Relaxed structures: Fm-3m PbS(111) on I222 Ag2BaSnS4(100)

4 cells of PbS(111) on 1 of Ag2BaSnS4(100), with [1-21] along [010]; the film is strained by −1.8% and −3.8% in the plane and +3.5% along its normal. The learned potential PET-MAD placed the film on the substrate, for up to three pairs of terminations. DFT then relaxed up to 6 Å on each side of the interface, with the rest of the substrate held and the rest of the film rigid, and the same atoms of each slab alone.

The interface (14 Ag, 7 Ba, 28 Pb, 56 S and 7 Sn atoms), relaxed in r2SCAN+rVV10:
112
Lattice="7.1502 0 0 0 8.0893 0 0 0 64" pbc="T T F"
S 4.952 1.542 7.414
S 2.196 6.558 7.408
Sn 3.574 0.003 8.597
Ag 6.948 1.439 8.906
Ag 0.205 6.648 8.907
Ba 3.572 4.049 8.967
S 2.067 1.328 10.03
S 5.077 6.768 10.033
S 5.689 2.674 10.924
S 1.454 5.421 10.927
Ag 3.514 1.654 12.168
Sn 7.149 4.045 12.221
Ag 3.631 6.452 12.166
Ba 0 0.001 12.325
S 1.391 2.666 13.627
S 5.759 5.423 13.627
S 4.966 1.379 14.268
S 2.184 6.71 14.268
Sn 3.575 0 15.659
Ag 0 2.521 15.659
Ba 3.575 4.045 15.659
Ag 0 5.568 15.659
S 2.184 1.379 17.049
S 4.966 6.71 17.049
S 5.759 2.666 17.691
S 1.391 5.423 17.691
Ba 0 0 19.081
Ag 3.575 1.523 19.081
Sn 0 4.045 19.081
Ag 3.575 6.566 19.081
S 1.391 2.666 20.472
S 5.759 5.423 20.472
S 4.966 1.379 21.114
S 2.184 6.71 21.114
Sn 3.575 0 22.504
Ag 0 2.521 22.504
Ba 3.575 4.045 22.504
Ag 0 5.568 22.504
S 2.184 1.379 23.894
S 4.966 6.71 23.894
S 5.759 2.666 24.536
S 1.391 5.423 24.536
Ba 7.147 0.007 25.805
Sn 0 4.043 25.934
Ag 3.617 1.698 25.997
Ag 3.519 6.408 25.983
S 5.678 5.406 27.236
S 1.459 2.686 27.265
S 5.107 1.376 28.112
S 2.083 6.769 28.117
Ag 6.984 6.643 29.181
Ag 0.215 1.501 29.302
Ba 3.573 4.052 29.295
Sn 3.57 0.058 29.498
S 4.97 6.578 30.646
S 2.268 1.559 30.781
Pb 6.592 0.545 32.32
Pb 6.712 4.426 32.322
S 0.773 6.559 33.409
S 4.483 4.466 33.726
S 0.82 2.538 33.826
S 4.46 0.476 33.945
Pb 5.605 6.519 35.448
Pb 2.084 0.461 35.549
Pb 5.601 2.505 35.527
Pb 2.085 4.523 35.548
S 3.186 2.511 37.193
S 6.875 0.457 37.344
S 3.32 6.551 37.27
S 6.929 4.526 37.376
Pb 4.517 0.477 39.06
Pb 0.942 2.499 39.06
Pb 4.517 4.521 39.06
Pb 0.942 6.544 39.06
S 2.133 0.477 40.835
S 5.708 2.499 40.835
S 2.133 4.521 40.835
S 5.708 6.544 40.835
Pb 6.9 0.477 42.61
Pb 3.325 2.499 42.61
Pb 6.9 4.521 42.61
Pb 3.325 6.544 42.61
S 4.517 0.477 44.385
S 0.942 2.499 44.385
S 4.517 4.521 44.385
S 0.942 6.544 44.385
Pb 2.133 0.477 46.16
Pb 5.708 2.499 46.16
Pb 2.133 4.521 46.16
Pb 5.708 6.544 46.16
S 6.9 0.477 47.935
S 3.325 2.499 47.935
S 6.9 4.521 47.935
S 3.325 6.544 47.935
Pb 4.517 0.477 49.711
Pb 0.942 2.499 49.711
Pb 4.517 4.521 49.711
Pb 0.942 6.544 49.711
S 2.109 0.475 51.427
S 2.109 4.52 51.427
S 5.808 2.496 51.575
S 5.808 6.54 51.575
Pb 6.94 0.474 53.277
Pb 3.402 2.498 53.282
Pb 6.94 4.519 53.277
Pb 3.402 6.543 53.282
S 4.511 0.476 54.938
S 4.511 4.52 54.938
S 1.157 2.493 55.231
S 1.157 6.537 55.231
Pb 2.424 0.472 56.538
Pb 2.424 4.517 56.538

The strained slab of Fm-3m PbS(111) alone (28 Pb and 28 S atoms), relaxed in r2SCAN+rVV10:
56
Lattice="7.1502 0 0 0 8.0893 0 0 0 38.4" pbc="T T F"
Pb 6.624 0.474 7.112
Pb 6.624 4.522 7.115
S 0.761 2.498 8.392
S 0.765 6.544 8.393
S 4.482 0.477 8.66
S 4.48 4.52 8.66
Pb 2.087 0.476 10.344
Pb 5.611 2.499 10.306
Pb 2.086 4.52 10.345
Pb 5.612 6.543 10.304
S 3.237 2.498 12.018
S 3.237 6.542 12.017
S 6.898 0.475 12.171
S 6.898 4.52 12.171
Pb 4.508 0.474 13.872
Pb 0.933 2.497 13.872
Pb 4.508 4.519 13.872
Pb 0.933 6.541 13.872
S 2.125 0.474 15.647
S 5.7 2.497 15.647
S 2.125 4.519 15.647
S 5.7 6.541 15.647
Pb 6.892 0.474 17.422
Pb 3.317 2.497 17.422
Pb 6.892 4.519 17.422
Pb 3.317 6.541 17.422
S 4.508 0.474 19.197
S 0.933 2.497 19.197
S 4.508 4.519 19.197
S 0.933 6.541 19.197
Pb 2.125 0.474 20.972
Pb 5.7 2.497 20.972
Pb 2.125 4.519 20.972
Pb 5.7 6.541 20.972
S 6.892 0.474 22.747
S 3.317 2.497 22.747
S 6.892 4.519 22.747
S 3.317 6.541 22.747
Pb 4.508 0.474 24.523
Pb 0.933 2.497 24.523
Pb 4.508 4.519 24.523
Pb 0.933 6.541 24.523
S 2.101 0.473 26.239
S 2.101 4.517 26.239
S 5.799 2.493 26.387
S 5.799 6.538 26.387
Pb 6.932 0.472 28.089
Pb 3.394 2.496 28.094
Pb 6.932 4.516 28.089
Pb 3.394 6.541 28.094
S 4.503 0.473 29.75
S 4.503 4.518 29.75
S 1.149 2.49 30.043
S 1.149 6.535 30.043
Pb 2.416 0.47 31.35
Pb 2.416 4.515 31.35
